Relaxed surfaces of ThLi3SnAs3 (R-3m)

Miller indices refer to the conventional cell with roughly a = 4.3 Å, c = 67.6 Å. A slab's termination, or an adsorbate's site, needn't be the most stable one. Unless it was free, the lattice is the bulk crystal's, which may come from another functional.

A (0001) slab (6 As, 6 Li, 2 Sn and 2 Th atoms), relaxed in r2SCAN+rVV10:
16
Lattice="4.2537 0 0 -2.1269 3.6838 0 0 0 35.9603" pbc="T T F"
Sn 0 0 7.752
As 0 2.456 9.184
Li 2.127 1.228 10.153
Li 0 2.456 11.832
As 2.127 1.228 12.809
Th 0 0 14.489
As 0 2.456 16.165
Li 2.127 1.228 17.147
Li 0 2.456 18.814
As 2.127 1.228 19.795
Th 0 0 21.472
As 0 2.456 23.152
Li 2.127 1.228 24.129
Li 0 2.456 25.807
As 2.127 1.228 26.776
Sn 0 0 28.209

A (10-17) slab (24 As, 24 Li, 8 Sn and 8 Th atoms), relaxed in r2SCAN+rVV10:
64
Lattice="4.2537 0 0 -2.1269 24.1153 0 0 0 29.5937" pbc="T T F"
Li 2.127 12.285 7.969
Sn 0 8.078 8.515
As 0 13.641 8.578
As 2.127 9.806 8.892
Li 0 20.107 8.878
Th 2.127 15.52 9.218
As 2.127 21.476 9.496
Li 0 11.203 9.62
As 0 17.56 9.648
Li 0 3.796 9.778
Th 0 23.345 10.168
Li 2.127 18.966 10.442
As 0 1.271 10.627
As 2.127 5.116 10.56
Sn 0 6.716 11.199
Li 0 13.584 11.251
Li 2.127 2.653 11.471
Sn 2.127 9.418 11.605
As 2.127 14.927 12.04
Li 2.127 21.379 12.155
As 0 11.136 12.266
Th 0 16.976 12.562
Li 2.127 12.46 12.99
As 0 22.735 12.986
Li 2.127 5.069 13.126
As 2.127 18.946 13.153
Th 0 0.655 13.54
As 0 6.466 13.949
Li 0 20.282 13.948
As 2.127 2.62 14.145
Sn 2.127 8.183 14.61
Li 2.127 14.885 14.689
Li 0 3.978 14.905
Sn 0 10.68 14.984
As 0 16.243 15.449
As 2.127 12.396 15.644
Li 0 22.696 15.646
Th 2.127 18.207 16.053
As 2.127 24.033 16.441
Li 0 13.794 16.468
Li 0 6.403 16.604
As 0 20.243 16.607
Th 2.127 1.887 17.031
As 2.127 7.727 17.328
Li 2.127 21.599 17.439
As 0 3.936 17.554
Sn 0 9.444 17.988
Li 0 16.21 18.123
Li 2.127 5.279 18.342
Sn 2.127 12.147 18.395
As 0 13.747 19.034
As 2.127 17.592 18.967
Li 2.127 24.012 19.151
Th 0 19.633 19.426
Li 2.127 15.067 19.816
As 2.127 1.303 19.945
Li 2.127 7.66 19.974
As 2.127 21.503 20.098
Th 0 3.343 20.376
As 0 9.057 20.702
Li 0 22.871 20.716
As 2.127 5.222 21.016
Sn 2.127 10.785 21.079
Li 0 6.578 21.624

A (1 0 -1 10) slab (24 As, 24 Li, 8 Sn and 8 Th atoms), relaxed in r2SCAN+rVV10:
64
Lattice="4.2537 0 0 0 25.6602 0 0 0 27.4177" pbc="T T F"
Li 0 20.774 7.899
Li 2.127 12.91 8.026
Li 0 5.063 8.161
As 2.127 22.15 8.446
As 0 14.341 8.459
As 2.127 6.467 8.604
Sn 0 23.874 8.746
Th 2.127 16.286 8.874
Th 0 8.425 8.984
As 2.127 10.493 9.135
As 0 18.359 9.057
Sn 2.127 0.953 9.235
As 0 2.723 9.409
Li 0 11.998 9.734
Li 2.127 19.847 9.682
Li 2.127 4.198 9.924
Li 2.127 22.455 10.963
Li 0 14.615 11.107
Li 2.127 6.781 11.261
As 0 23.969 11.664
As 2.127 16.069 11.75
As 0 8.212 11.852
Th 0 18.162 12.016
Sn 2.127 0.014 12.095
Sn 0 2.684 12.144
Th 2.127 10.315 12.108
As 0 12.339 12.421
As 2.127 20.194 12.353
As 2.127 4.468 12.586
Li 0 21.643 12.939
Li 2.127 13.774 13.031
Li 0 5.918 13.149
Li 0 24.248 14.269
Li 2.127 16.392 14.387
Li 0 8.523 14.479
As 2.127 0.038 14.831
As 0 17.827 14.996
As 2.127 9.972 15.065
Sn 0 1.822 15.274
Sn 2.127 4.491 15.323
Th 2.127 19.851 15.31
Th 0 12.004 15.401
As 0 21.954 15.566
As 2.127 14.097 15.667
As 0 6.197 15.753
Li 2.127 23.385 16.157
Li 0 15.551 16.311
Li 2.127 7.711 16.455
Li 2.127 0.308 17.494
Li 2.127 10.319 17.736
Li 0 18.168 17.684
As 0 1.782 18.009
Sn 2.127 3.553 18.182
As 2.127 19.673 18.282
As 0 11.807 18.361
Th 0 21.741 18.434
Th 2.127 13.88 18.544
Sn 0 6.292 18.671
As 2.127 23.699 18.814
As 2.127 8.016 18.971
As 0 15.825 18.959
Li 0 25.103 19.257
Li 2.127 17.256 19.391
Li 0 9.392 19.518

A (10-14) slab (18 As, 18 Li, 6 Sn and 6 Th atoms), relaxed in r2SCAN+rVV10:
48
Lattice="4.2537 0 0 0 23.0605 0 0 0 29.2842" pbc="T T F"
Sn 0 11.13 7.225
Li 2.127 14.282 8.275
As 2.127 11.662 8.814
As 0 15.481 9.119
Li 0 12.96 9.837
Th 2.127 17.233 10.066
Li 0 21.776 10.388
As 0 19.163 10.818
As 2.127 23.033 11.195
Sn 2.127 10.762 11.631
Li 0 14.986 11.786
Li 2.127 20.427 11.787
Th 0 1.726 12.129
Li 2.127 6.306 12.4
As 0 12.396 12.385
As 2.127 16.203 12.747
As 2.127 3.666 12.894
As 0 7.477 13.327
Li 2.127 13.625 13.431
Th 0 18.105 13.61
Li 2.127 22.552 13.813
Li 0 4.924 13.891
Sn 2.127 9 14.176
As 2.127 20.008 14.457
As 0 0.698 14.827
Sn 0 11.706 15.108
Li 2.127 15.782 15.393
Li 0 21.215 15.471
Th 2.127 2.601 15.674
Li 0 7.081 15.853
As 2.127 13.23 15.957
As 0 17.041 16.39
As 0 4.504 16.537
As 2.127 8.311 16.899
Li 0 14.4 16.884
Th 2.127 18.98 17.155
Li 0 0.279 17.497
Li 2.127 5.721 17.498
Sn 0 9.945 17.653
As 0 20.734 18.089
As 2.127 1.544 18.467
Li 2.127 21.991 18.896
Th 0 3.474 19.219
Li 2.127 7.747 19.447
As 2.127 5.226 20.165
As 0 9.045 20.471
Li 0 6.424 21.009
Sn 2.127 9.576 22.059
